Relaxed structures from a DFT study of Cr on Al's site in AlN (P63mc)

They can include metastable forms and reference structures, such as a clean host or a free molecule. Learned potentials proposed many of the starting structures, and made any amorphous part.

A periodic cell (Al149CrN150, charge +1, net moment 2 μB), relaxed in HSE06:
300
Lattice="15.5237 0 0 -7.7618 13.4439 0 0 0 14.9044" pbc="T T T"
Al -0.003 1.796 -0.001
Al 3.104 1.797 0.001
Al 6.211 1.796 -0.001
Al -1.551 4.478 -0.001
Al 1.553 4.482 -0.001
Al 4.655 4.482 -0.001
Al 7.759 4.478 -0.001
Al 10.866 4.471 0
Al -3.106 7.137 0.011
Al 9.314 7.137 0.011
Al 0.003 7.168 0.001
Al 3.104 7.169 -0.001
Al 6.205 7.168 0.001
Al -1.525 9.876 0.011
Al 1.556 9.86 -0.001
Al 4.652 9.86 -0.001
Al 7.733 9.876 0.011
Al -6.239 12.564 0.011
Al -3.076 12.564 0.011
Al 0.009 12.553 0
Al 6.199 12.553 0
N -4.658 9.859 1.846
N -0.001 1.792 1.896
N 3.104 1.792 1.897
N 6.209 1.792 1.895
N 9.313 1.793 1.896
N 12.418 1.793 1.896
N -1.553 4.482 1.896
N 1.551 4.481 1.896
N 4.657 4.481 1.896
N 7.761 4.482 1.895
N 10.866 4.482 1.896
N -3.106 7.168 1.897
N -0.002 7.171 1.897
N 3.104 7.171 1.896
N 6.21 7.171 1.897
N 9.314 7.168 1.897
N -1.552 9.861 1.897
N 1.551 9.859 1.896
N 4.657 9.859 1.896
N 7.76 9.861 1.897
N -6.212 12.548 1.897
N -3.103 12.548 1.897
N -0.001 12.548 1.896
N 3.104 12.548 1.896
N 6.209 12.548 1.896
Al 1.55 0.904 2.488
Al 4.658 0.904 2.488
Al 7.762 0.898 2.485
Al 10.866 0.897 2.484
Al 13.969 0.898 2.485
Al 0 3.586 2.484
Al 3.104 3.587 2.484
Al 6.208 3.586 2.484
Al 9.313 3.583 2.485
Al 12.419 3.583 2.485
Al -1.547 6.269 2.488
Al 1.553 6.273 2.484
Al 4.655 6.273 2.484
Al 7.755 6.269 2.488
Al 10.866 6.267 2.492
Al -3.084 8.95 2.485
Al 0.007 8.96 2.488
Al 3.104 8.962 2.484
Al 6.201 8.96 2.488
Al 9.292 8.95 2.485
Al -4.658 11.677 2.485
Al -1.547 11.655 2.492
Al 1.554 11.652 2.485
Al 4.654 11.652 2.485
Al 7.755 11.655 2.492
N 1.552 0.894 4.382
N 4.656 0.894 4.382
N 7.761 0.896 4.381
N 10.866 0.897 4.381
N 13.971 0.896 4.381
N -0.001 3.585 4.381
N 3.104 3.585 4.381
N 6.209 3.585 4.381
N 9.314 3.586 4.381
N 12.418 3.586 4.381
N -1.555 6.276 4.382
N 1.551 6.274 4.381
N 4.657 6.274 4.381
N 7.763 6.276 4.382
N 10.866 6.275 4.384
N -3.112 8.966 4.372
N -0.003 8.963 4.382
N 3.104 8.963 4.381
N 6.211 8.963 4.382
N 9.32 8.966 4.372
N -4.658 11.644 4.372
N -1.554 11.651 4.384
N 1.551 11.651 4.381
N 4.657 11.651 4.381
N 7.762 11.651 4.384
Al -0.002 1.793 4.969
Al 3.104 1.794 4.97
Al 6.21 1.793 4.969
Al 9.314 1.793 4.968
Al 12.418 1.793 4.968
Al -1.553 4.48 4.969
Al 1.552 4.482 4.968
Al 4.656 4.482 4.968
Al 7.761 4.48 4.969
Al 10.866 4.479 4.97
Al -3.106 7.169 4.971
Al 0.001 7.17 4.97
Al 3.104 7.17 4.968
Al 6.207 7.17 4.97
Al 9.314 7.169 4.971
Al -4.658 9.859 4.979
Al -1.552 9.86 4.971
Al 1.553 9.86 4.969
Al 4.655 9.86 4.969
Al 7.76 9.86 4.971
Al -6.212 12.548 4.971
Al -3.104 12.548 4.971
Al 0.002 12.549 4.97
Al 3.104 12.548 4.968
Al 6.206 12.549 4.97
N 0 1.792 6.866
N 3.104 1.792 6.867
N 6.208 1.792 6.866
N 9.313 1.793 6.865
N 12.418 1.793 6.865
N -1.553 4.482 6.866
N 1.552 4.482 6.865
N 4.657 4.482 6.865
N 7.761 4.482 6.866
N 10.866 4.482 6.867
N -3.106 7.173 6.867
N -0.001 7.171 6.867
N 3.104 7.17 6.865
N 6.209 7.171 6.867
N 9.314 7.173 6.867
N -4.658 9.859 6.873
N -1.555 9.858 6.867
N 1.551 9.859 6.866
N 4.657 9.859 6.866
N 7.763 9.858 6.867
N -6.208 12.546 6.867
N -3.107 12.546 6.867
N -0.001 12.548 6.867
N 3.104 12.548 6.865
N 6.209 12.548 6.867
Al 1.551 0.898 7.452
Al 4.657 0.898 7.452
Al 7.762 0.897 7.452
Al 10.866 0.897 7.451
Al 13.97 0.897 7.452
Al 0 3.586 7.451
Al 3.104 3.586 7.451
Al 6.208 3.586 7.452
Al 9.313 3.584 7.452
Al 12.419 3.584 7.452
Al -1.552 6.273 7.452
Al 1.553 6.274 7.451
Al 4.656 6.274 7.451
Al 7.76 6.273 7.452
Al 10.866 6.273 7.452
Al -3.104 8.962 7.457
Al 0.001 8.962 7.452
Al 3.104 8.962 7.451
Al 6.207 8.962 7.452
Al 9.312 8.962 7.457
Al -4.658 11.654 7.457
Al -1.552 11.652 7.452
Al 1.553 11.652 7.452
Al 4.656 11.652 7.452
Al 7.76 11.652 7.452
N 7.761 0.897 9.35
N 10.866 0.897 9.349
N 13.971 0.897 9.35
N -0.001 3.585 9.35
N 3.104 3.585 9.35
N 6.209 3.585 9.35
N 9.313 3.585 9.35
N 12.418 3.585 9.35
N 1.552 6.274 9.35
N 4.656 6.274 9.35
N 3.104 8.963 9.35
N 1.552 11.651 9.35
N 4.656 11.651 9.35
N 1.552 0.896 9.351
N 4.657 0.896 9.351
N -1.553 6.274 9.351
N 7.761 6.274 9.351
N 10.866 6.274 9.352
N -3.105 8.963 9.359
N -0.001 8.963 9.351
N 6.209 8.963 9.351
N 9.313 8.963 9.359
N -4.658 11.652 9.359
N -1.553 11.652 9.352
N 7.761 11.652 9.352
Al -0.002 1.794 9.934
Al 3.104 1.795 9.934
Al 6.21 1.794 9.934
Al 9.314 1.792 9.934
Al 12.418 1.792 9.934
Al -1.553 4.48 9.934
Al 1.552 4.482 9.934
Al 4.656 4.482 9.934
Al 7.761 4.48 9.934
Al 10.866 4.478 9.934
Al -3.104 7.165 9.932
Al 0.001 7.169 9.934
Al 3.104 7.17 9.934
Al 6.207 7.169 9.934
Al 9.312 7.165 9.932
Al -4.658 9.859 9.926
Al -1.548 9.861 9.932
Al 1.553 9.86 9.934
Al 4.655 9.86 9.934
Al 7.756 9.861 9.932
Al 0.002 12.55 9.934
Al 3.104 12.549 9.934
Al 6.206 12.55 9.934
Al -6.214 12.552 9.932
Al -3.102 12.552 9.932
N -0.001 1.792 11.834
N 3.104 1.792 11.834
N 6.209 1.792 11.834
N 9.314 1.793 11.833
N 12.418 1.793 11.833
N -1.553 4.482 11.834
N 1.552 4.482 11.833
N 4.656 4.482 11.833
N 7.761 4.482 11.834
N 10.866 4.481 11.833
N -3.106 7.17 11.838
N -0.001 7.171 11.833
N 3.104 7.17 11.833
N 6.209 7.17 11.834
N 9.314 7.17 11.838
N -4.658 9.859 11.841
N -1.553 9.86 11.838
N 1.551 9.859 11.834
N 4.657 9.859 11.834
N 7.761 9.86 11.838
N -6.211 12.548 11.838
N -3.105 12.548 11.838
N 0 12.548 11.833
N 3.104 12.548 11.833
N 6.208 12.548 11.833
Al 1.551 0.902 12.415
Al 4.657 0.902 12.415
Al 7.763 0.898 12.417
Al 10.866 0.897 12.418
Al 13.969 0.898 12.417
Al 0 3.586 12.417
Al 3.104 3.587 12.417
Al 6.208 3.586 12.417
Al 9.313 3.583 12.417
Al 12.419 3.583 12.417
Al -1.549 6.271 12.415
Al 1.553 6.273 12.417
Al 4.655 6.273 12.417
Al 7.757 6.271 12.415
Al 10.866 6.267 12.416
Al -3.1 8.96 12.382
Al 0.004 8.961 12.415
Al 3.104 8.962 12.417
Al 6.204 8.961 12.415
Al 9.308 8.96 12.382
Al -4.658 11.658 12.382
Al -1.547 11.655 12.416
Al 1.554 11.652 12.417
Al 4.654 11.652 12.417
Al 7.755 11.655 12.416
N 1.555 0.893 14.316
N 4.653 0.893 14.316
N 7.76 0.897 14.316
N 10.866 0.897 14.317
N 13.972 0.897 14.316
N 0.001 3.586 14.316
N 3.104 3.585 14.316
N 6.207 3.586 14.316
N 9.312 3.586 14.316
N 12.419 3.586 14.316
N -1.554 6.279 14.316
N 1.551 6.274 14.316
N 4.657 6.274 14.316
N 7.762 6.278 14.316
N 10.866 6.272 14.317
N -3.119 8.97 14.322
N -0.005 8.962 14.316
N 3.104 8.961 14.316
N 6.213 8.962 14.316
N 9.327 8.97 14.322
N -4.658 11.636 14.322
N -1.551 11.653 14.317
N 1.552 11.65 14.316
N 4.656 11.65 14.316
N 7.759 11.653 14.317
Al 9.314 1.792 14.903
Al 12.418 1.792 14.903
Cr -4.658 9.859 14.868
Al 3.104 12.549 14.903

A periodic cell (Al149CrN150, net moment 3 μB), relaxed in HSE06:
300
Lattice="15.5237 0 0 -7.7618 13.4439 0 0 0 14.9044" pbc="T T T"
Al -0.004 1.8 0.002
Al 3.108 1.799 -0.001
Al 6.218 1.802 0.003
Al 9.318 1.79 0.001
Al 12.421 1.79 0
Al -1.554 4.48 0.001
Al 1.55 4.484 0
Al 4.656 4.482 0
Al 7.758 4.47 0.003
Al 10.867 4.473 0
Al 9.298 7.133 0.009
Al -3.11 7.158 0.002
Al -0.004 7.172 -0.001
Al 3.101 7.171 0
Al 6.206 7.164 -0.001
Al 7.738 9.847 0.004
Al -1.545 9.869 0.002
Al 1.552 9.86 0.001
Al 4.648 9.858 0.002
Al 3.108 12.547 0
Al 6.213 12.545 0
Al -6.212 12.575 0.004
Al -3.081 12.58 0.009
Al 0.007 12.551 0
N -0.002 1.796 1.9
N 3.105 1.795 1.899
N 6.213 1.795 1.902
N 9.316 1.791 1.899
N 12.42 1.791 1.898
N -1.554 4.482 1.899
N 1.55 4.483 1.898
N 4.656 4.482 1.899
N 7.761 4.477 1.901
N 10.866 4.478 1.899
N -3.109 7.168 1.898
N -0.003 7.172 1.898
N 3.102 7.171 1.898
N 6.207 7.168 1.899
N 9.309 7.158 1.904
N -4.668 9.865 1.9
N -1.553 9.863 1.898
N 1.551 9.86 1.899
N 4.654 9.859 1.9
N 7.755 9.857 1.899
N 0.002 12.549 1.899
N 3.106 12.547 1.898
N 6.211 12.547 1.898
N -6.212 12.555 1.9
N -3.097 12.558 1.904
Al 1.552 0.902 2.487
Al 4.659 0.904 2.489
Al 7.763 0.897 2.486
Al 10.868 0.895 2.485
Al 13.972 0.896 2.485
Al -0.002 3.587 2.486
Al 3.103 3.588 2.484
Al 6.208 3.586 2.488
Al 9.314 3.583 2.486
Al 12.419 3.584 2.485
Al -1.555 6.275 2.484
Al 1.549 6.275 2.484
Al 4.654 6.274 2.484
Al 7.756 6.268 2.489
Al 10.865 6.271 2.487
Al -3.108 8.964 2.473
Al -0.002 8.964 2.484
Al 3.102 8.963 2.485
Al 6.204 8.96 2.486
Al 9.306 8.954 2.477
Al -4.654 11.663 2.477
Al -1.551 11.654 2.487
Al 1.553 11.652 2.485
Al 4.658 11.651 2.485
Al 7.763 11.651 2.484
N 1.552 0.898 4.384
N 4.657 0.899 4.386
N 7.762 0.897 4.383
N 10.867 0.896 4.383
N 13.971 0.896 4.383
N -0.001 3.586 4.383
N 3.103 3.587 4.382
N 6.208 3.586 4.385
N 9.314 3.584 4.383
N 12.419 3.584 4.383
N -1.555 6.275 4.383
N 1.55 6.275 4.382
N 4.655 6.274 4.382
N 7.759 6.273 4.386
N 10.865 6.273 4.385
N -3.108 8.965 4.375
N -0.002 8.964 4.383
N 3.103 8.963 4.383
N 6.208 8.962 4.384
N 9.313 8.962 4.378
N -4.657 11.653 4.378
N -1.552 11.652 4.385
N 1.553 11.652 4.383
N 4.657 11.651 4.383
N 7.762 11.651 4.383
Al -0.001 1.794 4.969
Al 3.104 1.795 4.969
Al 6.21 1.793 4.97
Al 9.315 1.792 4.969
Al 12.419 1.792 4.969
Al -1.554 4.482 4.968
Al 1.551 4.483 4.968
Al 4.655 4.482 4.969
Al 7.761 4.48 4.969
Al 10.866 4.48 4.969
Al -3.107 7.173 4.967
Al -0.002 7.171 4.968
Al 3.103 7.17 4.968
Al 6.207 7.17 4.969
Al 9.312 7.17 4.968
Al -4.66 9.86 4.964
Al -1.556 9.859 4.967
Al 1.551 9.859 4.968
Al 4.656 9.859 4.969
Al 7.761 9.858 4.968
Al -6.209 12.548 4.968
Al -3.106 12.549 4.968
Al 0.001 12.548 4.969
Al 3.105 12.547 4.969
Al 6.21 12.547 4.968
N -0.001 1.793 6.867
N 3.104 1.794 6.866
N 6.21 1.793 6.866
N 9.315 1.792 6.866
N 12.419 1.792 6.866
N -1.554 4.482 6.866
N 1.551 4.482 6.866
N 4.656 4.482 6.867
N 7.762 4.481 6.866
N 10.866 4.481 6.866
N -3.106 7.173 6.867
N -0.001 7.171 6.865
N 3.103 7.17 6.866
N 6.207 7.17 6.866
N 9.313 7.172 6.867
N -4.659 9.86 6.865
N -1.556 9.858 6.867
N 1.551 9.859 6.866
N 4.656 9.859 6.867
N 7.762 9.858 6.867
N -6.209 12.548 6.867
N -3.107 12.548 6.867
N 0 12.548 6.866
N 3.105 12.547 6.866
N 6.21 12.547 6.866
Al 10.866 6.273 7.449
Al -1.552 11.652 7.449
Al 1.552 0.897 7.452
Al 4.656 0.898 7.45
Al 7.762 0.897 7.452
Al 10.867 0.896 7.452
Al 13.971 0.896 7.452
Al -0.001 3.586 7.452
Al 3.103 3.586 7.453
Al 6.208 3.586 7.452
Al 9.314 3.584 7.452
Al 12.419 3.585 7.452
Al -1.554 6.275 7.451
Al 1.551 6.275 7.452
Al 4.655 6.274 7.453
Al 7.76 6.273 7.45
Al -3.109 8.965 7.456
Al -0.002 8.963 7.451
Al 3.103 8.963 7.452
Al 6.208 8.962 7.452
Al 9.315 8.964 7.456
Al -4.658 11.65 7.455
Al 1.552 11.652 7.452
Al 4.657 11.651 7.452
Al 7.762 11.651 7.452
N 1.552 0.898 9.349
N 4.657 0.899 9.347
N 7.762 0.897 9.349
N 10.867 0.896 9.35
N -0.001 3.586 9.349
N 6.208 3.586 9.349
N 9.314 3.584 9.349
N 12.419 3.584 9.349
N -1.553 6.274 9.348
N 7.759 6.272 9.347
N 10.866 6.271 9.346
N -0.001 8.963 9.348
N 3.103 8.963 9.349
N 6.208 8.962 9.349
N -1.551 11.653 9.346
N 1.553 11.652 9.349
N 7.762 11.651 9.35
N 13.972 0.895 9.35
N 3.104 3.586 9.35
N 1.551 6.275 9.35
N 4.655 6.274 9.35
N -3.11 8.966 9.359
N 9.316 8.963 9.358
N -4.657 11.65 9.358
N 4.658 11.651 9.35
Al -0.001 1.794 9.935
Al 3.105 1.794 9.936
Al 6.21 1.794 9.934
Al 9.315 1.792 9.936
Al 12.419 1.792 9.936
Al -1.553 4.482 9.935
Al 1.551 4.482 9.936
Al 4.656 4.482 9.936
Al 7.761 4.48 9.934
Al 10.866 4.479 9.935
Al -3.107 7.167 9.933
Al -0.002 7.171 9.936
Al 3.103 7.17 9.936
Al 6.208 7.169 9.936
Al 9.313 7.164 9.931
Al -1.551 9.862 9.933
Al 1.552 9.859 9.935
Al 4.656 9.858 9.935
Al 7.758 9.859 9.935
Al 0.001 12.549 9.935
Al 3.105 12.547 9.936
Al 6.21 12.547 9.937
Al -6.212 12.551 9.935
Al -3.101 12.552 9.931
Al -4.661 9.861 9.954
N -0.001 1.795 11.833
N 3.106 1.794 11.834
N 6.213 1.795 11.831
N 9.316 1.791 11.833
N 12.42 1.791 11.834
N -1.554 4.481 11.833
N 1.551 4.483 11.834
N 4.657 4.481 11.834
N 7.762 4.477 11.831
N 10.867 4.477 11.833
N -3.107 7.165 11.829
N -0.003 7.172 11.834
N 3.103 7.17 11.834
N 6.209 7.168 11.834
N 9.312 7.157 11.825
N -1.55 9.863 11.829
N 1.552 9.86 11.833
N 4.654 9.859 11.833
N 7.755 9.858 11.832
N 0.003 12.549 11.833
N 3.107 12.547 11.834
N 6.211 12.546 11.836
N -6.213 12.554 11.832
N -3.095 12.556 11.825
N -4.665 9.863 11.876
Al 1.551 0.903 12.421
Al 4.662 0.903 12.422
Al 7.764 0.897 12.42
Al 10.868 0.895 12.42
Al 13.973 0.896 12.42
Al -0.001 3.587 12.42
Al 3.104 3.587 12.421
Al 6.209 3.585 12.42
Al 9.314 3.583 12.42
Al 12.419 3.583 12.42
Al -1.554 6.272 12.421
Al 1.55 6.275 12.421
Al 4.655 6.273 12.421
Al 7.758 6.266 12.422
Al 10.864 6.268 12.419
Al 9.292 8.941 12.415
Al -3.093 8.955 12.41
Al 0 8.965 12.421
Al 3.102 8.963 12.42
Al 6.203 8.96 12.421
Al 7.764 11.65 12.421
Al -4.65 11.682 12.416
Al -1.549 11.656 12.419
Al 1.554 11.652 12.42
Al 4.658 11.65 12.42
N 1.546 0.916 14.317
N 4.671 0.922 14.319
N 7.766 0.898 14.319
N 10.869 0.894 14.318
N 13.973 0.894 14.319
N -0.002 3.589 14.318
N 3.102 3.59 14.318
N 6.208 3.586 14.317
N 9.314 3.58 14.319
N 12.42 3.581 14.318
N 7.747 6.249 14.319
N -1.553 6.269 14.318
N 1.548 6.276 14.318
N 4.651 6.273 14.318
N 10.863 6.263 14.317
N -3.059 8.935 14.302
N 9.232 8.882 14.305
N 0.003 8.966 14.318
N 3.1 8.963 14.318
N 6.19 8.958 14.317
N 7.771 11.646 14.322
N -1.545 11.66 14.317
N 1.556 11.652 14.318
N 4.66 11.65 14.319
N -4.629 11.764 14.305
Cr -4.678 9.872 14.838

A periodic cell (Al149CrN150, charge -1, net moment 4 μB), relaxed in HSE06:
300
Lattice="15.5237 0 0 -7.7618 13.4439 0 0 0 14.9044" pbc="T T T"
Al -0.001 1.793 -0.001
Al 3.104 1.795 0.001
Al 6.209 1.793 -0.001
Al -1.547 4.488 0.003
Al 1.554 4.481 0.001
Al 4.655 4.481 0.001
Al 7.755 4.488 0.003
Al -3.104 7.17 -0.001
Al -0.003 7.162 0.003
Al 3.104 7.171 -0.001
Al 6.211 7.162 0.003
Al 9.313 7.17 -0.001
Al -4.658 9.86 -0.001
Al -6.202 12.55 0.003
Al -3.114 12.55 0.003
N 0.001 1.794 1.9
N 3.104 1.794 1.9
N 6.207 1.794 1.9
N 9.308 1.801 1.904
N 12.424 1.801 1.904
N -1.549 4.485 1.903
N 1.553 4.481 1.9
N 4.655 4.481 1.9
N 7.757 4.485 1.903
N 10.866 4.483 1.899
N -3.105 7.17 1.899
N -0.001 7.165 1.903
N 3.104 7.168 1.9
N 6.209 7.165 1.903
N 9.313 7.17 1.899
N -4.658 9.86 1.899
N -1.554 9.858 1.899
N 1.548 9.851 1.904
N 4.661 9.851 1.904
N 7.763 9.858 1.899
N -0.01 12.549 1.904
N 6.218 12.549 1.904
N -6.205 12.55 1.903
N -3.11 12.55 1.903
N 3.104 12.548 2.012
Al 1.551 0.897 2.484
Al 4.657 0.897 2.484
Al 7.765 0.894 2.482
Al 10.866 0.897 2.483
Al 13.967 0.894 2.482
Al 0 3.585 2.484
Al 3.104 3.585 2.485
Al 6.209 3.585 2.484
Al 9.313 3.586 2.483
Al 12.419 3.586 2.483
Al -1.553 6.274 2.486
Al 1.553 6.274 2.484
Al 4.656 6.274 2.484
Al 7.761 6.274 2.486
Al 10.866 6.273 2.482
Al -3.105 8.963 2.482
Al 0 8.962 2.483
Al 3.104 8.967 2.482
Al 6.209 8.962 2.483
Al 9.313 8.963 2.482
Al -4.658 11.652 2.486
Al -1.554 11.652 2.483
Al 1.552 11.652 2.483
Al 4.657 11.652 2.483
Al 7.762 11.652 2.483
N 1.553 0.897 4.383
N 4.655 0.897 4.383
N 7.76 0.897 4.385
N 10.866 0.911 4.393
N 13.972 0.897 4.385
N 0.001 3.586 4.383
N 3.104 3.585 4.384
N 6.208 3.586 4.383
N 9.312 3.59 4.384
N 12.42 3.59 4.384
N -1.554 6.275 4.385
N 1.552 6.273 4.383
N 4.657 6.273 4.383
N 7.762 6.275 4.385
N 10.866 6.276 4.382
N -3.107 8.962 4.382
N -0.004 8.959 4.384
N 3.104 8.961 4.385
N 6.212 8.959 4.384
N 9.315 8.962 4.382
N 1.539 11.645 4.393
N 4.669 11.645 4.393
N -4.658 11.651 4.385
N -1.558 11.651 4.384
N 7.766 11.651 4.384
Al 3.104 12.548 4.942
Al -0.001 1.793 4.966
Al 3.104 1.793 4.968
Al 6.209 1.793 4.966
Al 9.314 1.795 4.967
Al 12.418 1.795 4.967
Al -1.553 4.482 4.967
Al 1.552 4.482 4.968
Al 4.656 4.482 4.968
Al 7.761 4.482 4.967
Al 10.866 4.483 4.966
Al -3.106 7.171 4.968
Al -0.001 7.17 4.967
Al 3.104 7.171 4.966
Al 6.209 7.17 4.967
Al 9.314 7.171 4.968
Al -4.658 9.858 4.968
Al -1.554 9.859 4.966
Al 1.55 9.859 4.967
Al 4.659 9.859 4.967
Al 7.762 9.859 4.966
Al -6.209 12.548 4.967
Al -3.106 12.548 4.967
Al -0.002 12.546 4.967
Al 6.21 12.546 4.967
N 0.002 1.794 6.864
N 3.104 1.793 6.866
N 6.206 1.794 6.864
N 9.312 1.795 6.867
N 12.42 1.795 6.867
N -1.552 4.483 6.865
N 1.552 4.481 6.866
N 4.656 4.481 6.866
N 7.76 4.482 6.865
N 10.866 4.484 6.864
N -3.106 7.171 6.866
N -0.001 7.169 6.865
N 3.104 7.168 6.864
N 6.209 7.169 6.865
N 9.314 7.171 6.866
N -4.658 9.859 6.866
N -1.555 9.858 6.864
N 1.551 9.857 6.867
N 4.658 9.857 6.867
N 7.763 9.858 6.864
N -6.209 12.549 6.865
N -3.107 12.549 6.865
N -0.003 12.548 6.867
N 3.104 12.548 6.853
N 6.211 12.548 6.867
Al 7.76 0.897 7.447
Al 10.866 0.892 7.447
Al 13.972 0.897 7.447
Al 9.314 3.586 7.45
Al 12.418 3.586 7.45
Al -0.002 8.963 7.45
Al 3.104 8.961 7.447
Al 6.21 8.963 7.45
Al -1.554 11.651 7.45
Al 1.556 11.654 7.447
Al 4.652 11.654 7.447
Al 7.762 11.651 7.45
Al 1.552 0.897 7.452
Al 4.657 0.897 7.452
Al -0.001 3.585 7.452
Al 3.104 3.585 7.453
Al 6.209 3.585 7.452
Al -1.553 6.274 7.452
Al 1.552 6.274 7.452
Al 4.656 6.274 7.452
Al 7.761 6.274 7.452
Al 10.866 6.274 7.454
Al -3.105 8.963 7.454
Al 9.313 8.963 7.454
Al -4.658 11.652 7.452
N 1.553 0.897 9.348
N 4.656 0.897 9.348
N 7.757 0.899 9.34
N 10.866 0.893 9.349
N 13.975 0.899 9.34
N 0 3.586 9.348
N 3.104 3.585 9.35
N 6.208 3.586 9.348
N 9.314 3.589 9.345
N 12.418 3.589 9.345
N -1.553 6.275 9.349
N 1.552 6.273 9.348
N 4.657 6.273 9.348
N 7.762 6.275 9.349
N -0.004 8.961 9.345
N 3.104 8.959 9.34
N 6.212 8.961 9.345
N -1.556 11.65 9.345
N 7.764 11.65 9.345
N -4.658 11.651 9.349
N 1.555 11.654 9.349
N 4.653 11.654 9.349
N 10.866 6.274 9.351
N -3.106 8.963 9.351
N 9.314 8.963 9.351
Al -0.001 1.793 9.936
Al 3.104 1.792 9.937
Al 6.209 1.793 9.936
Al 9.311 1.794 9.929
Al 12.421 1.794 9.929
Al -1.554 4.481 9.937
Al 1.551 4.482 9.937
Al 4.657 4.482 9.937
Al 7.762 4.481 9.937
Al 10.866 4.48 9.939
Al -3.105 7.17 9.939
Al -0.001 7.171 9.937
Al 3.104 7.171 9.936
Al 6.209 7.171 9.937
Al 9.313 7.17 9.939
Al -4.658 9.86 9.939
Al -1.552 9.86 9.939
Al 1.552 9.857 9.929
Al 4.656 9.856 9.929
Al 7.76 9.86 9.939
Al -6.211 12.548 9.937
Al -3.105 12.548 9.937
Al -0.003 12.55 9.929
Al 6.211 12.55 9.929
Al 3.104 12.548 9.959
N 0.003 1.795 11.832
N 3.104 1.794 11.834
N 6.205 1.795 11.832
N 9.302 1.801 11.814
N 12.43 1.801 11.814
N -1.55 4.484 11.831
N 1.552 4.481 11.834
N 4.656 4.481 11.834
N 7.759 4.484 11.831
N 10.866 4.481 11.836
N -3.105 7.17 11.836
N -0.001 7.167 11.831
N 3.104 7.166 11.832
N 6.209 7.167 11.831
N 9.314 7.17 11.835
N 1.551 9.845 11.814
N 4.657 9.845 11.814
N -4.658 9.859 11.835
N -1.552 9.86 11.836
N 7.76 9.86 11.836
N -6.207 12.549 11.831
N -3.108 12.549 11.831
N -0.013 12.555 11.814
N 6.222 12.555 11.814
N 3.104 12.548 11.872
Al 1.552 0.896 12.421
Al 4.657 0.896 12.421
Al 7.763 0.896 12.419
Al 10.866 0.927 12.426
Al 13.969 0.896 12.419
Al -0.001 3.585 12.421
Al 3.104 3.585 12.421
Al 6.209 3.585 12.421
Al 9.31 3.584 12.427
Al 12.422 3.584 12.427
Al -1.552 6.273 12.423
Al 1.552 6.274 12.421
Al 4.657 6.274 12.421
Al 7.76 6.273 12.423
Al 10.866 6.272 12.424
Al -3.104 8.964 12.424
Al 0.003 8.961 12.427
Al 3.104 8.965 12.419
Al 6.206 8.961 12.427
Al 9.312 8.964 12.424
Al 1.525 11.636 12.426
Al 4.683 11.636 12.426
Al -4.658 11.653 12.423
Al -1.553 11.655 12.427
Al 7.761 11.655 12.427
N 1.556 0.9 14.32
N 4.652 0.9 14.32
N 7.752 0.902 14.315
N 13.98 0.902 14.315
N 10.866 1.078 14.269
N 0.004 3.587 14.32
N 3.104 3.585 14.319
N 6.204 3.587 14.32
N 9.295 3.613 14.321
N 12.438 3.612 14.321
N -1.552 6.274 14.319
N 1.553 6.269 14.32
N 4.656 6.269 14.32
N 7.761 6.274 14.319
N 10.866 6.277 14.32
N -0.014 8.933 14.321
N 6.223 8.933 14.321
N -3.107 8.962 14.32
N 3.104 8.953 14.315
N 9.316 8.962 14.32
N 1.395 11.561 14.269
N 4.814 11.561 14.269
N -4.658 11.652 14.319
N -1.586 11.655 14.321
N 7.795 11.655 14.321
Al 9.313 1.806 14.902
Al 12.419 1.806 14.902
Al 10.866 4.477 14.9
Al -1.549 9.862 14.9
Al 1.541 9.852 14.902
Al 4.667 9.852 14.902
Al 7.757 9.862 14.9
Al -0.012 12.542 14.902
Cr 3.104 12.548 14.892
Al 6.221 12.542 14.902
